Relaxed structures: P63/mmc ZrNi3(10-11) on Pm-3m HoRh(110)

2 cells of ZrNi3(10-11) on 4 of HoRh(110), with [11-2-3] along [001]; the film is strained by +2.9% and −4.3% in the plane and +0.7% along its normal. The learned potential PET-MAD placed the film on the substrate, for up to three pairs of terminations. DFT then relaxed up to 6 Å on each side of the interface, with the rest of the substrate held and the rest of the film rigid, and the same atoms of each slab alone.

The interface (20 Ho, 48 Ni, 20 Rh and 16 Zr atoms), relaxed in r2SCAN+rVV10:
104
Lattice="-6.7485 0 0 -3.3742 -9.5438 0 0 0 38.4" pbc="T T F"
Ho -6.747 -4.773 7.569
Ho -3.373 -4.773 7.569
Ho -6.747 -0.001 7.569
Ho -3.373 -0.001 7.569
Rh -8.433 -7.166 7.836
Rh -5.059 -7.166 7.836
Rh -5.059 -2.394 7.836
Rh -1.685 -2.394 7.836
Rh -8.435 -4.775 9.974
Rh -5.061 -4.775 9.974
Rh -5.061 -0.003 9.974
Rh -1.687 -0.003 9.974
Ho -6.746 -7.16 10.06
Ho -3.372 -7.16 10.06
Ho -6.746 -2.388 10.06
Ho -3.372 -2.388 10.06
Rh -8.436 -7.158 12.475
Rh -5.061 -7.158 12.475
Ho -6.749 -4.772 12.475
Ho -3.374 -4.772 12.475
Rh -5.061 -2.386 12.475
Rh -1.687 -2.386 12.475
Ho -3.374 0 12.475
Ho 0 0 12.475
Rh -5.108 -9.517 14.787
Rh -8.383 -4.791 14.784
Rh -5 -4.764 14.834
Ho -6.743 -2.491 14.837
Rh -5.122 -0.01 14.826
Ho -6.748 -7.161 14.864
Ho -3.361 -7.18 14.907
Ho -3.362 -2.242 14.896
Rh -5.136 -2.356 17.006
Rh -4.861 -7.356 17.221
Ho -3.043 -4.481 17.161
Rh -8.643 -6.846 17.27
Ho -0.493 -0.381 17.276
Ho -6.371 -5.064 17.437
Ho -7.238 -9.219 17.487
Rh -2.546 -2.049 18.298
Ni -2.945 -8.236 19.076
Ni -3.979 -5.851 19.095
Ni -4.736 -3.491 19.157
Ni -5.492 -1.047 19.188
Zr -7.174 -2.932 19.932
Zr -5.434 -7.769 19.956
Ni -6.034 -5.25 20.241
Ni -0.981 -0.498 20.157
Zr -8.48 -6.301 20.358
Ni -7.833 -8.756 20.534
Ni -2.792 -4.028 20.47
Zr -3.477 -1.54 20.641
Ni -3.354 -8.316 21.55
Ni -4.17 -5.886 21.581
Ni -5.053 -3.554 21.603
Ni -5.923 -1.093 21.615
Ni -6.584 -6.798 22.134
Ni -7.41 -4.527 22.116
Ni -5.687 -9.287 22.153
Ni -1.498 -2.029 22.179
Zr -3.044 -4.07 23.135
Zr -8.104 -8.826 23.151
Ni -8.838 -6.41 23.173
Ni -3.784 -1.64 23.262
Ni -5.535 -5.099 23.585
Ni -0.456 -0.312 23.612
Zr -4.57 -7.432 23.698
Zr -6.266 -2.672 23.72
Ni -6.096 -9.482 24.671
Ni -6.974 -6.969 24.691
Ni -7.783 -4.71 24.671
Ni -1.913 -2.197 24.691
Ni -9.327 -7.907 25.296
Ni -3.387 -5.647 25.274
Ni -4.266 -3.135 25.296
Ni -5.074 -0.875 25.274
Zr -5.78 -5.179 26.255
Zr -0.719 -0.407 26.255
Ni -4.847 -7.531 26.363
Ni -6.534 -2.759 26.363
Zr -7.33 -8.554 26.792
Ni -8.268 -6.205 26.758
Zr -2.268 -3.783 26.792
Ni -3.207 -1.434 26.758
Ni -2.976 -8.095 27.821
Ni -3.787 -5.82 27.803
Ni -4.663 -3.323 27.821
Ni -5.474 -1.048 27.803
Ni -6.184 -6.733 28.349
Ni -1.123 -1.962 28.349
Ni -5.338 -9.081 28.365
Ni -7.025 -4.309 28.365
Ni -7.585 -8.64 29.383
Ni -2.523 -3.868 29.383
Zr -8.595 -6.323 29.476
Zr -3.534 -1.551 29.476
Ni -4.344 -7.346 29.734
Ni -6.031 -2.574 29.734
Zr -4.937 -4.867 29.94
Zr -6.624 -0.095 29.94
Ni -5.657 -9.19 30.767
Ni -6.472 -6.87 30.762
Ni -7.344 -4.418 30.767
Ni -1.411 -2.098 30.762

The strained slab of P63/mmc ZrNi3(10-11) alone (48 Ni and 16 Zr atoms), relaxed in r2SCAN+rVV10:
64
Lattice="-6.7485 0 0 -3.3742 -9.5438 0 0 0 25.6" pbc="T T F"
Ni -3.034 -8.212 7.035
Ni -3.915 -5.716 7.036
Ni -4.722 -3.44 7.035
Ni -5.602 -0.944 7.036
Zr -5.465 -7.756 7.778
Zr -7.152 -2.984 7.778
Ni -6.064 -5.275 8.038
Ni -1.002 -0.503 8.038
Zr -8.532 -6.302 8.319
Zr -3.47 -1.53 8.319
Ni -7.819 -8.742 8.386
Ni -2.758 -3.97 8.386
Ni -3.365 -8.322 9.403
Ni -4.202 -5.883 9.421
Ni -5.052 -3.55 9.403
Ni -5.889 -1.111 9.421
Ni -5.718 -9.293 9.952
Ni -6.586 -6.81 9.967
Ni -7.405 -4.521 9.952
Ni -1.525 -2.038 9.967
Zr -8.103 -8.829 10.982
Ni -8.848 -6.407 11.018
Zr -3.042 -4.058 10.981
Ni -3.787 -1.636 11.018
Ni -5.524 -5.09 11.392
Ni -0.463 -0.318 11.392
Zr -4.578 -7.437 11.525
Zr -6.265 -2.665 11.525
Ni -6.095 -9.479 12.487
Ni -6.974 -6.966 12.507
Ni -7.782 -4.707 12.487
Ni -1.913 -2.194 12.507
Ni -9.327 -7.904 13.112
Ni -3.386 -5.644 13.09
Ni -4.266 -3.132 13.112
Ni -5.074 -0.872 13.09
Zr -5.78 -5.176 14.071
Zr -0.718 -0.404 14.071
Ni -4.847 -7.527 14.18
Ni -6.534 -2.755 14.18
Zr -7.33 -8.551 14.608
Ni -8.268 -6.202 14.574
Zr -2.268 -3.779 14.608
Ni -3.207 -1.43 14.574
Ni -2.976 -8.091 15.637
Ni -3.787 -5.817 15.619
Ni -4.663 -3.319 15.637
Ni -5.474 -1.045 15.619
Ni -5.338 -9.078 16.181
Ni -6.184 -6.73 16.165
Ni -7.025 -4.306 16.181
Ni -1.123 -1.958 16.165
Ni -7.584 -8.637 17.199
Ni -2.523 -3.865 17.199
Zr -8.595 -6.319 17.292
Zr -3.534 -1.548 17.292
Ni -4.343 -7.343 17.55
Ni -6.03 -2.571 17.55
Zr -4.937 -4.863 17.756
Zr -6.624 -0.091 17.756
Ni -5.657 -9.186 18.584
Ni -6.472 -6.867 18.578
Ni -7.344 -4.415 18.584
Ni -1.411 -2.095 18.578

The interface (20 Ho, 48 Ni, 20 Rh and 16 Zr atoms), relaxed in r2SCAN+rVV10:
104
Lattice="-6.7485 0 0 -3.3742 -9.5438 0 0 0 36" pbc="T T F"
Ho -6.747 -4.773 6.565
Ho -3.373 -4.773 6.565
Ho -6.747 -0.001 6.565
Ho -3.373 -0.001 6.565
Rh -8.433 -7.166 6.832
Rh -5.059 -7.166 6.832
Rh -5.059 -2.394 6.832
Rh -1.685 -2.394 6.832
Rh -8.435 -4.775 8.97
Rh -5.061 -4.775 8.97
Rh -5.061 -0.003 8.97
Rh -1.687 -0.003 8.97
Ho -6.746 -7.16 9.056
Ho -3.372 -7.16 9.056
Ho -6.746 -2.388 9.056
Ho -3.372 -2.388 9.056
Rh -8.436 -7.158 11.47
Rh -5.061 -7.158 11.47
Ho -6.749 -4.772 11.47
Ho -3.374 -4.772 11.47
Rh -5.061 -2.386 11.47
Rh -1.687 -2.386 11.47
Ho -3.374 0 11.47
Ho 0 0 11.47
Ho -3.345 -7.204 13.785
Rh -1.722 -4.763 13.811
Rh -5.134 -4.745 13.772
Rh -4.999 -0.004 13.826
Rh -5.01 -9.542 13.852
Ho -6.713 -7.124 13.878
Ho -6.773 -2.409 13.872
Ho -3.369 -2.32 13.934
Rh -8.475 -7.098 15.962
Rh -4.869 -7.263 16.127
Ho -3.694 -4.848 16.094
Rh -5.146 -2.538 16.205
Rh -1.667 -2.231 16.347
Ho -6.488 -0.096 16.291
Ho -6.464 -9.314 16.461
Ho -7.087 -4.688 16.486
Ni -3.236 -3.295 18.05
Ni -2.419 -5.829 18.095
Ni -4.391 -1.089 18.116
Ni -8.48 -8.174 18.157
Ni -6.588 -2.077 18.432
Ni -4.834 -6.652 18.502
Ni -5.542 -4.194 18.512
Ni -4.2 -8.898 18.581
Zr -2.144 -1.516 19.427
Zr -7.163 -6.308 19.483
Ni -7.956 -3.928 19.466
Ni -6.433 -8.723 19.551
Ni -2.983 -7.322 20.04
Ni -4.651 -2.549 20.05
Zr -3.714 -4.895 20.119
Zr -5.56 -0.199 20.142
Ni -5.265 -6.987 21.025
Ni -6.976 -2.242 21.014
Ni -4.53 -9.228 21.074
Ni -6.13 -4.454 21.05
Ni -7.596 -7.907 21.629
Ni -2.51 -3.114 21.623
Ni -8.443 -5.393 21.655
Ni -3.429 -0.64 21.655
Zr -3.248 -7.43 22.631
Zr -4.936 -2.663 22.635
Ni -3.983 -5.007 22.754
Ni -5.682 -0.237 22.773
Ni -5.734 -8.466 23.108
Ni -7.405 -3.69 23.106
Zr -6.469 -6.042 23.192
Zr -1.408 -1.27 23.192
Ni -7.989 -8.084 24.172
Ni -2.119 -5.571 24.192
Ni -2.928 -3.312 24.172
Ni -3.806 -0.799 24.192
Ni -3.584 -9.027 24.779
Ni -4.472 -6.51 24.797
Ni -5.271 -4.255 24.779
Ni -6.159 -1.738 24.797
Zr -5.999 -8.56 25.766
Zr -7.686 -3.789 25.766
Ni -6.738 -6.132 25.858
Ni -1.677 -1.36 25.858
Zr -9.204 -7.153 26.269
Ni -3.41 -4.812 26.28
Zr -4.142 -2.381 26.269
Ni -5.098 -0.04 26.28
Ni -3.985 -9.187 27.296
Ni -4.863 -6.697 27.308
Ni -5.672 -4.415 27.296
Ni -6.55 -1.925 27.308
Ni -8.085 -5.352 27.933
Ni -3.024 -0.58 27.933
Ni -7.238 -7.686 27.963
Ni -2.177 -2.914 27.963
Ni -2.767 -7.28 28.763
Ni -4.454 -2.509 28.763
Zr -3.717 -4.936 28.938
Zr -5.404 -0.164 28.938
Ni -6.179 -5.915 29.188
Ni -1.118 -1.143 29.188
Zr -5.141 -8.229 29.376
Zr -6.829 -3.457 29.376

The strained slab of P63/mmc ZrNi3(10-11) alone (48 Ni and 16 Zr atoms), relaxed in r2SCAN+rVV10:
64
Lattice="-6.7485 0 0 -3.3742 -9.5438 0 0 0 25.6" pbc="T T F"
Ni -2.678 -5.803 7.136
Ni -4.367 -1.031 7.136
Ni -8.536 -8.194 7.157
Ni -3.475 -3.423 7.157
Ni -4.058 -9.076 7.708
Ni -4.855 -6.834 7.689
Ni -5.745 -4.303 7.708
Ni -6.543 -2.062 7.689
Zr -7.309 -6.329 8.516
Zr -2.248 -1.557 8.516
Ni -6.357 -8.677 8.561
Ni -8.044 -3.905 8.561
Ni -2.971 -7.342 9.089
Ni -4.659 -2.571 9.089
Zr -3.77 -4.939 9.207
Zr -5.456 -0.167 9.207
Ni -4.505 -9.241 10.127
Ni -5.297 -6.996 10.098
Ni -6.192 -4.469 10.127
Ni -6.985 -2.224 10.098
Ni -7.59 -7.901 10.704
Ni -8.473 -5.411 10.734
Ni -2.529 -3.129 10.704
Ni -3.411 -0.639 10.734
Zr -3.253 -7.439 11.7
Zr -4.94 -2.667 11.7
Ni -3.988 -5.011 11.842
Ni -5.675 -0.239 11.843
Ni -5.721 -8.464 12.172
Ni -7.408 -3.693 12.172
Zr -6.467 -6.043 12.262
Zr -1.406 -1.271 12.262
Ni -7.987 -8.085 13.243
Ni -2.926 -3.313 13.243
Ni -2.117 -5.572 13.263
Ni -3.804 -0.8 13.263
Ni -3.582 -9.028 13.849
Ni -5.269 -4.256 13.849
Ni -4.47 -6.511 13.868
Ni -6.157 -1.74 13.868
Zr -5.997 -8.562 14.837
Zr -7.684 -3.79 14.837
Ni -6.736 -6.133 14.929
Ni -1.675 -1.361 14.929
Zr -9.202 -7.154 15.34
Zr -4.14 -2.382 15.34
Ni -3.408 -4.813 15.351
Ni -5.096 -0.041 15.351
Ni -3.983 -9.188 16.367
Ni -4.861 -6.698 16.379
Ni -5.67 -4.416 16.367
Ni -6.548 -1.927 16.379
Ni -7.236 -7.687 17.034
Ni -8.083 -5.353 17.004
Ni -2.175 -2.915 17.034
Ni -3.022 -0.581 17.004
Ni -2.765 -7.282 17.834
Ni -4.452 -2.51 17.834
Zr -3.715 -4.937 18.009
Zr -5.402 -0.165 18.009
Ni -6.177 -5.916 18.258
Ni -1.116 -1.144 18.258
Zr -5.139 -8.23 18.447
Zr -6.827 -3.458 18.447

The interface (20 Ho, 48 Ni, 20 Rh and 16 Zr atoms), relaxed in r2SCAN+rVV10:
104
Lattice="-6.7485 0 0 -3.3742 -9.5438 0 0 0 38.4" pbc="T T F"
Ho -6.747 -4.773 7.59
Ho -3.373 -4.773 7.59
Ho -6.747 -0.001 7.59
Ho -3.373 -0.001 7.59
Rh -8.433 -7.166 7.857
Rh -5.059 -7.166 7.857
Rh -5.059 -2.394 7.857
Rh -1.685 -2.394 7.857
Rh -8.435 -4.775 9.995
Rh -5.061 -4.775 9.995
Rh -5.061 -0.003 9.995
Rh -1.687 -0.003 9.995
Ho -6.746 -7.16 10.08
Ho -3.372 -7.16 10.08
Ho -6.746 -2.388 10.08
Ho -3.372 -2.388 10.08
Rh -8.436 -7.158 12.495
Rh -5.061 -7.158 12.495
Ho -6.749 -4.772 12.495
Ho -3.374 -4.772 12.495
Rh -5.061 -2.386 12.495
Rh -1.687 -2.386 12.495
Ho -3.374 0 12.495
Ho 0 0 12.495
Ho -6.753 -7.17 14.772
Rh -1.754 -4.76 14.847
Rh -5.008 -9.539 14.864
Ho -3.357 -7.137 14.913
Rh -5.079 -4.761 14.863
Ho -3.379 -2.426 14.913
Ho -6.756 -2.343 14.923
Rh -5.036 -0.002 14.867
Rh -5.115 -7.137 17.05
Ho -6.945 -4.877 17.116
Ho -6.578 -9.505 17.175
Rh -8.373 -7.155 17.203
Rh -5.018 -2.359 17.22
Rh -1.732 -2.398 17.407
Ho -9.859 -9.497 17.509
Ho -3.624 -4.747 17.634
Zr -6.683 -2.895 19.428
Zr -5.212 -7.78 19.534
Ni -5.873 -5.359 19.584
Ni -1.122 -0.686 19.593
Ni -7.677 -8.911 19.85
Zr -8.385 -6.498 19.831
Zr -3.451 -1.79 19.798
Ni -2.35 -4.051 19.955
Ni -3.196 -8.478 20.879
Ni -3.953 -5.944 20.915
Ni -4.776 -3.689 20.939
Ni -5.765 -1.164 20.941
Ni -7.161 -4.624 21.5
Ni -5.572 -9.439 21.564
Ni -6.418 -6.877 21.575
Ni -1.366 -2.148 21.552
Zr -7.937 -8.95 22.517
Zr -2.825 -4.173 22.544
Ni -8.67 -6.534 22.574
Ni -3.633 -1.765 22.567
Ni -5.311 -5.202 23
Ni -0.296 -0.435 22.996
Zr -4.393 -7.558 23.076
Zr -6.091 -2.787 23.085
Ni -7.595 -4.837 24.032
Ni -2.565 -0.06 24.041
Ni -6.804 -7.1 24.063
Ni -1.751 -2.315 24.067
Ni -9.142 -8.029 24.673
Ni -3.202 -5.769 24.652
Ni -4.081 -3.257 24.673
Ni -4.889 -0.997 24.652
Ni -4.674 -7.651 25.741
Zr -5.601 -5.299 25.653
Ni -6.362 -2.879 25.741
Zr -0.54 -0.527 25.653
Ni -8.089 -6.331 26.068
Ni -3.028 -1.559 26.068
Zr -7.139 -8.675 26.203
Zr -2.078 -3.903 26.203
Ni -9.556 -8.218 27.206
Ni -3.616 -5.94 27.178
Ni -4.495 -3.446 27.206
Ni -5.303 -1.168 27.178
Ni -5.104 -9.12 27.799
Ni -5.898 -6.874 27.776
Ni -6.791 -4.348 27.799
Ni -0.837 -2.102 27.776
Zr -8.317 -6.401 28.699
Zr -3.256 -1.629 28.699
Ni -7.413 -8.765 28.818
Ni -2.352 -3.994 28.818
Ni -4.068 -7.44 29.331
Ni -5.755 -2.668 29.331
Zr -4.807 -5.021 29.405
Zr -6.494 -0.249 29.405
Ni -5.564 -9.306 30.244
Ni -6.377 -7.041 30.228
Ni -7.251 -4.534 30.244
Ni -1.316 -2.269 30.228
Ni -8.656 -7.898 30.731
Ni -3.595 -3.127 30.731
Ni -2.672 -5.567 30.76
Ni -4.359 -0.796 30.76

The strained slab of P63/mmc ZrNi3(10-11) alone (48 Ni and 16 Zr atoms), relaxed in r2SCAN+rVV10:
64
Lattice="-6.7485 0 0 -3.3742 -9.5438 0 0 0 25.6" pbc="T T F"
Zr -5.234 -7.837 7.134
Zr -6.922 -3.065 7.135
Ni -5.938 -5.407 7.309
Ni -0.876 -0.635 7.309
Zr -8.355 -6.385 7.607
Zr -3.294 -1.613 7.607
Ni -7.641 -8.822 7.76
Ni -2.58 -4.05 7.76
Ni -3.167 -8.42 8.551
Ni -4.016 -5.951 8.589
Ni -4.854 -3.648 8.551
Ni -5.704 -1.179 8.589
Ni -5.533 -9.381 9.218
Ni -6.403 -6.904 9.227
Ni -7.22 -4.609 9.218
Ni -1.341 -2.132 9.227
Ni -8.664 -6.495 10.236
Ni -3.603 -1.724 10.236
Zr -7.94 -8.928 10.26
Zr -2.879 -4.156 10.26
Ni -5.345 -5.185 10.656
Ni -0.284 -0.413 10.656
Zr -4.383 -7.525 10.76
Zr -6.07 -2.753 10.76
Ni -6.799 -7.06 11.742
Ni -7.6 -4.799 11.725
Ni -1.737 -2.288 11.742
Ni -2.539 -0.027 11.725
Ni -3.206 -5.744 12.339
Ni -4.893 -0.972 12.339
Ni -9.147 -8.003 12.36
Ni -4.085 -3.232 12.36
Zr -5.605 -5.273 13.34
Zr -0.544 -0.501 13.34
Ni -4.679 -7.625 13.428
Ni -6.366 -2.853 13.428
Ni -8.094 -6.305 13.754
Ni -3.032 -1.533 13.754
Zr -7.143 -8.649 13.89
Zr -2.082 -3.877 13.89
Ni -9.56 -8.192 14.893
Ni -3.62 -5.914 14.865
Ni -4.499 -3.42 14.893
Ni -5.307 -1.142 14.865
Ni -5.109 -9.095 15.485
Ni -5.902 -6.848 15.463
Ni -6.796 -4.323 15.485
Ni -0.841 -2.076 15.463
Zr -8.321 -6.375 16.386
Zr -3.26 -1.603 16.386
Ni -7.418 -8.74 16.505
Ni -2.356 -3.968 16.505
Ni -4.072 -7.414 17.018
Ni -5.759 -2.642 17.018
Zr -4.811 -4.995 17.092
Zr -6.498 -0.223 17.092
Ni -5.569 -9.28 17.931
Ni -6.382 -7.015 17.915
Ni -7.256 -4.509 17.931
Ni -1.32 -2.243 17.915
Ni -8.661 -7.873 18.418
Ni -2.676 -5.542 18.447
Ni -3.599 -3.101 18.418
Ni -4.363 -0.77 18.447
